Relaxed structures from a DFT study of CNH2 adsorbed on Al-terminated Al3Ta(110)

They can include metastable forms and reference structures, such as a clean host or a free molecule. Learned potentials proposed many of the starting structures, and made any amorphous part.

A slab (Al66CH2NTa18), relaxed in rev-vdW-DF2 with the first 48 atoms held:
88
Lattice="10.8783 0 0 -2.7196 12.8247 0 0 0 25" pbc="T T F"
Al 1.36 2.138 6
Al 4.079 2.138 6
Al 6.799 2.138 6
Al 9.518 2.138 6
Al -1.36 6.412 6
Al 1.36 6.412 6
Al 4.079 6.412 6
Al 6.799 6.412 6
Al -1.36 10.687 6
Al 1.36 10.687 6
Al 4.079 10.687 6
Al 6.799 10.687 6
Al 0 0 7.36
Ta 2.72 0 7.36
Al 5.439 0 7.36
Ta 8.159 0 7.36
Ta 0 4.275 7.36
Al 2.72 4.275 7.36
Ta 5.439 4.275 7.36
Al 8.159 4.275 7.36
Al 0 8.55 7.36
Ta 2.72 8.55 7.36
Al 5.439 8.55 7.36
Ta 8.159 8.55 7.36
Al 1.36 2.138 8.72
Al 4.079 2.138 8.72
Al 6.799 2.138 8.72
Al 9.518 2.138 8.72
Al -1.36 6.412 8.72
Al 1.36 6.412 8.72
Al 4.079 6.412 8.72
Al 6.799 6.412 8.72
Al -1.36 10.687 8.72
Al 1.36 10.687 8.72
Al 4.079 10.687 8.72
Al 6.799 10.687 8.72
Ta 0 0 10.079
Al 2.72 0 10.079
Ta 5.439 0 10.079
Al 8.159 0 10.079
Al 0 4.275 10.079
Ta 2.72 4.275 10.079
Al 5.439 4.275 10.079
Ta 8.159 4.275 10.079
Ta 0 8.55 10.079
Al 2.72 8.55 10.079
Ta 5.439 8.55 10.079
Al 8.159 8.55 10.079
Al 1.368 2.136 11.41
Al 6.796 2.142 11.406
Al 9.522 2.139 11.414
Al -1.358 6.413 11.411
Al 1.36 6.418 11.41
Al 4.084 6.417 11.411
Al 6.804 6.417 11.411
Al -1.361 10.687 11.416
Al 1.357 10.681 11.411
Al 4.078 10.689 11.412
Al 6.797 10.688 11.413
Al 4.075 2.134 11.454
Ta 0.011 4.282 12.781
Ta 5.455 4.285 12.777
Ta 2.72 8.546 12.784
Ta 8.162 8.549 12.78
Ta 5.434 12.821 12.784
Ta 2.716 0.03 12.891
Al 2.722 4.314 12.944
Al 8.174 4.282 13.008
Al 0.001 8.544 12.994
Al 5.443 8.541 13.003
Al 2.741 12.8 12.968
Al 8.132 12.808 12.992
Al 6.857 2.144 14.046
Al 1.303 2.21 14.043
Al 6.803 6.411 14.049
Al 9.514 2.134 14.056
Al -1.356 6.42 14.051
Al 1.365 6.426 14.055
Al 4.089 6.42 14.062
Al -1.371 10.656 14.057
Al 1.365 10.662 14.058
Al 4.078 10.672 14.056
Al 6.798 10.673 14.058
Al 4.192 2.319 14.152
C 2.916 0.973 14.826
N 2.748 0.521 16.102
H -0.358 12.412 16.268
H 2.97 1.08 16.922

A slab (Al66CH2NTa18), relaxed in rev-vdW-DF2 with the first 48 atoms held:
88
Lattice="10.8783 0 0 -2.7196 12.8247 0 0 0 25" pbc="T T F"
Al 1.36 2.138 6
Al 4.079 2.138 6
Al 6.799 2.138 6
Al 9.518 2.138 6
Al -1.36 6.412 6
Al 1.36 6.412 6
Al 4.079 6.412 6
Al 6.799 6.412 6
Al -1.36 10.687 6
Al 1.36 10.687 6
Al 4.079 10.687 6
Al 6.799 10.687 6
Al 0 0 7.36
Ta 2.72 0 7.36
Al 5.439 0 7.36
Ta 8.159 0 7.36
Ta 0 4.275 7.36
Al 2.72 4.275 7.36
Ta 5.439 4.275 7.36
Al 8.159 4.275 7.36
Al 0 8.55 7.36
Ta 2.72 8.55 7.36
Al 5.439 8.55 7.36
Ta 8.159 8.55 7.36
Al 1.36 2.138 8.72
Al 4.079 2.138 8.72
Al 6.799 2.138 8.72
Al 9.518 2.138 8.72
Al -1.36 6.412 8.72
Al 1.36 6.412 8.72
Al 4.079 6.412 8.72
Al 6.799 6.412 8.72
Al -1.36 10.687 8.72
Al 1.36 10.687 8.72
Al 4.079 10.687 8.72
Al 6.799 10.687 8.72
Ta 0 0 10.079
Al 2.72 0 10.079
Ta 5.439 0 10.079
Al 8.159 0 10.079
Al 0 4.275 10.079
Ta 2.72 4.275 10.079
Al 5.439 4.275 10.079
Ta 8.159 4.275 10.079
Ta 0 8.55 10.079
Al 2.72 8.55 10.079
Ta 5.439 8.55 10.079
Al 8.159 8.55 10.079
Al 1.359 2.141 11.412
Al 4.08 2.142 11.41
Al 6.797 2.141 11.409
Al 9.518 2.138 11.415
Al -1.358 6.423 11.426
Al 1.363 6.41 11.414
Al 4.081 6.411 11.407
Al 6.795 6.41 11.412
Al -1.361 10.686 11.407
Al 1.357 10.688 11.403
Al 4.082 10.694 11.402
Al 6.794 10.674 11.459
Ta 2.715 0.001 12.785
Ta 8.15 0.018 12.78
Ta 0.001 4.274 12.789
Ta 5.441 4.274 12.781
Ta 2.727 8.535 12.768
Ta 8.166 8.605 12.909
Al 0 0.021 12.983
Al 5.434 0.015 12.995
Al 2.723 4.273 13
Al 8.159 4.282 13.008
Al 0.034 8.55 12.999
Al 5.423 8.558 12.958
Al 4.077 2.139 14.05
Al 6.796 2.145 14.046
Al 4.093 6.406 14.046
Al 1.414 10.684 14.028
Al 4.028 10.685 14.039
Al 1.362 2.15 14.058
Al 9.512 2.152 14.058
Al -1.352 6.396 14.078
Al 1.371 6.404 14.056
Al 6.801 6.401 14.061
Al -1.2 10.767 14.111
Al 6.635 10.824 14.164
C 8.042 9.65 14.758
N -1.868 9.775 15.823
H -1.34 8.913 16.025
H -2.173 10.247 16.679

A slab (Al66CH2NTa18), relaxed in rev-vdW-DF2 with the first 48 atoms held:
88
Lattice="10.8783 0 0 -2.7196 12.8247 0 0 0 25" pbc="T T F"
Al 1.36 2.138 6
Al 4.079 2.138 6
Al 6.799 2.138 6
Al 9.518 2.138 6
Al -1.36 6.412 6
Al 1.36 6.412 6
Al 4.079 6.412 6
Al 6.799 6.412 6
Al -1.36 10.687 6
Al 1.36 10.687 6
Al 4.079 10.687 6
Al 6.799 10.687 6
Al 0 0 7.36
Ta 2.72 0 7.36
Al 5.439 0 7.36
Ta 8.159 0 7.36
Ta 0 4.275 7.36
Al 2.72 4.275 7.36
Ta 5.439 4.275 7.36
Al 8.159 4.275 7.36
Al 0 8.55 7.36
Ta 2.72 8.55 7.36
Al 5.439 8.55 7.36
Ta 8.159 8.55 7.36
Al 1.36 2.138 8.72
Al 4.079 2.138 8.72
Al 6.799 2.138 8.72
Al 9.518 2.138 8.72
Al -1.36 6.412 8.72
Al 1.36 6.412 8.72
Al 4.079 6.412 8.72
Al 6.799 6.412 8.72
Al -1.36 10.687 8.72
Al 1.36 10.687 8.72
Al 4.079 10.687 8.72
Al 6.799 10.687 8.72
Ta 0 0 10.079
Al 2.72 0 10.079
Ta 5.439 0 10.079
Al 8.159 0 10.079
Al 0 4.275 10.079
Ta 2.72 4.275 10.079
Al 5.439 4.275 10.079
Ta 8.159 4.275 10.079
Ta 0 8.55 10.079
Al 2.72 8.55 10.079
Ta 5.439 8.55 10.079
Al 8.159 8.55 10.079
Al 1.364 2.137 11.43
Al 4.089 2.136 11.427
Al 6.795 2.148 11.409
Al 9.508 2.146 11.407
Al 1.351 6.402 11.414
Al 4.075 6.409 11.409
Al 6.793 6.416 11.414
Al 9.509 6.416 11.419
Al -1.352 10.679 11.419
Al 1.368 10.687 11.412
Al 4.071 10.683 11.406
Al 6.783 10.684 11.393
Ta 8.087 0.005 12.778
Ta -0.02 4.248 12.805
Ta 5.44 4.291 12.774
Ta 2.71 8.53 12.78
Ta 8.147 8.606 12.814
Ta 0.018 12.812 12.822
Al 7.988 12.792 12.88
Al 5.419 0.016 13.022
Al 2.726 4.28 12.986
Al 8.142 4.299 13.007
Al 0.005 8.525 12.989
Al 5.416 8.534 12.989
Al 9.45 2.157 14.046
Al 4.032 10.676 14.046
Al 6.695 10.656 14.022
Al 1.377 2.149 14.146
Al 4.085 2.192 14.093
Al 6.762 2.154 14.052
Al 1.347 6.396 14.062
Al 4.08 6.408 14.052
Al 6.802 6.435 14.059
Al 9.504 6.42 14.073
Al 1.37 10.651 14.055
Al -1.339 10.65 14.211
C 1.222 0.035 14.286
N -1.523 12.152 15.583
H -2.385 12.286 16.133
H -0.697 12.368 16.161

A slab (Al66CH2NTa18), relaxed in rev-vdW-DF2 with the first 48 atoms held:
88
Lattice="10.8783 0 0 -2.7196 12.8247 0 0 0 25" pbc="T T F"
Al 1.36 2.138 6
Al 4.079 2.138 6
Al 6.799 2.138 6
Al 9.518 2.138 6
Al -1.36 6.412 6
Al 1.36 6.412 6
Al 4.079 6.412 6
Al 6.799 6.412 6
Al -1.36 10.687 6
Al 1.36 10.687 6
Al 4.079 10.687 6
Al 6.799 10.687 6
Al 0 0 7.36
Ta 2.72 0 7.36
Al 5.439 0 7.36
Ta 8.159 0 7.36
Ta 0 4.275 7.36
Al 2.72 4.275 7.36
Ta 5.439 4.275 7.36
Al 8.159 4.275 7.36
Al 0 8.55 7.36
Ta 2.72 8.55 7.36
Al 5.439 8.55 7.36
Ta 8.159 8.55 7.36
Al 1.36 2.138 8.72
Al 4.079 2.138 8.72
Al 6.799 2.138 8.72
Al 9.518 2.138 8.72
Al -1.36 6.412 8.72
Al 1.36 6.412 8.72
Al 4.079 6.412 8.72
Al 6.799 6.412 8.72
Al -1.36 10.687 8.72
Al 1.36 10.687 8.72
Al 4.079 10.687 8.72
Al 6.799 10.687 8.72
Ta 0 0 10.079
Al 2.72 0 10.079
Ta 5.439 0 10.079
Al 8.159 0 10.079
Al 0 4.275 10.079
Ta 2.72 4.275 10.079
Al 5.439 4.275 10.079
Ta 8.159 4.275 10.079
Ta 0 8.55 10.079
Al 2.72 8.55 10.079
Ta 5.439 8.55 10.079
Al 8.159 8.55 10.079
Al 4.081 2.129 11.411
Al 6.797 2.132 11.409
Al 1.367 2.154 11.424
Al 9.509 2.156 11.423
Al 4.074 6.414 11.409
Al 6.804 6.413 11.41
Al -1.361 10.687 11.405
Al 1.363 10.691 11.404
Al 4.081 10.694 11.405
Al 6.793 10.69 11.404
Al -1.357 6.403 11.456
Al 1.356 6.404 11.457
Ta 5.435 4.25 12.763
Ta 2.732 8.569 12.763
Ta 8.146 8.568 12.76
Ta 0.005 12.8 12.78
Ta 5.432 12.816 12.77
Al -0.001 8.578 12.919
Ta -0.001 4.324 12.965
Al 2.737 4.279 13.019
Al 8.137 4.283 13.016
Al 5.439 8.555 12.994
Al 2.72 12.819 13.002
Al 8.156 12.784 12.972
Al 4.084 2.124 14.05
Al 6.792 2.127 14.048
Al 4.138 6.404 14.045
Al 6.738 6.406 14.045
Al 4.08 10.683 14.042
Al 6.793 10.682 14.045
Al 1.366 2.044 14.059
Al 9.511 2.047 14.055
Al -1.369 10.681 14.055
Al 1.371 10.682 14.054
Al 1.557 6.568 14.153
Al 9.319 6.568 14.152
C -0.001 5.742 14.903
N -0.001 4.442 15.411
H -0.85 4.083 15.866
H 0.848 4.082 15.864

A slab (Al66CH2NTa18), relaxed in rev-vdW-DF2 with the first 48 atoms held:
88
Lattice="10.8783 0 0 -2.7196 12.8247 0 0 0 25" pbc="T T F"
Al 1.36 2.138 6
Al 4.079 2.138 6
Al 6.799 2.138 6
Al 9.518 2.138 6
Al -1.36 6.412 6
Al 1.36 6.412 6
Al 4.079 6.412 6
Al 6.799 6.412 6
Al -1.36 10.687 6
Al 1.36 10.687 6
Al 4.079 10.687 6
Al 6.799 10.687 6
Al 0 0 7.36
Ta 2.72 0 7.36
Al 5.439 0 7.36
Ta 8.159 0 7.36
Ta 0 4.275 7.36
Al 2.72 4.275 7.36
Ta 5.439 4.275 7.36
Al 8.159 4.275 7.36
Al 0 8.55 7.36
Ta 2.72 8.55 7.36
Al 5.439 8.55 7.36
Ta 8.159 8.55 7.36
Al 1.36 2.138 8.72
Al 4.079 2.138 8.72
Al 6.799 2.138 8.72
Al 9.518 2.138 8.72
Al -1.36 6.412 8.72
Al 1.36 6.412 8.72
Al 4.079 6.412 8.72
Al 6.799 6.412 8.72
Al -1.36 10.687 8.72
Al 1.36 10.687 8.72
Al 4.079 10.687 8.72
Al 6.799 10.687 8.72
Ta 0 0 10.079
Al 2.72 0 10.079
Ta 5.439 0 10.079
Al 8.159 0 10.079
Al 0 4.275 10.079
Ta 2.72 4.275 10.079
Al 5.439 4.275 10.079
Ta 8.159 4.275 10.079
Ta 0 8.55 10.079
Al 2.72 8.55 10.079
Ta 5.439 8.55 10.079
Al 8.159 8.55 10.079
Al 1.359 2.143 11.412
Al 4.079 2.135 11.41
Al 6.798 2.136 11.408
Al 9.519 2.144 11.411
Al 4.074 6.415 11.411
Al 6.805 6.414 11.412
Al -1.362 10.688 11.41
Al 1.363 10.687 11.409
Al 4.082 10.691 11.41
Al 6.797 10.692 11.409
Al -1.349 6.411 11.453
Al 1.35 6.412 11.454
Ta 8.158 0.004 12.787
Ta 0.001 4.26 12.762
Ta 5.437 4.258 12.781
Ta 2.729 8.555 12.775
Ta 8.151 8.555 12.775
Ta 0.002 12.812 12.799
Al 0 8.547 12.944
Al 10.877 0.001 13.001
Al 2.719 4.283 13.004
Al 8.159 4.287 13.001
Al 5.44 8.553 13
Al 2.722 12.821 12.997
Al 1.355 2.142 14.049
Al 4.075 2.133 14.046
Al 6.802 2.138 14.045
Al 9.524 2.146 14.047
Al 4.117 6.422 14.049
Al 6.76 6.422 14.05
Al 4.084 10.684 14.044
Al 6.798 10.684 14.043
Al -1.368 10.677 14.052
Al 1.366 10.676 14.054
Al 1.453 6.45 14.165
Al 9.425 6.45 14.165
C 0 6.196 15.453
N 0 5.76 16.712
H -0.86 5.542 17.216
H 0.859 5.544 17.217
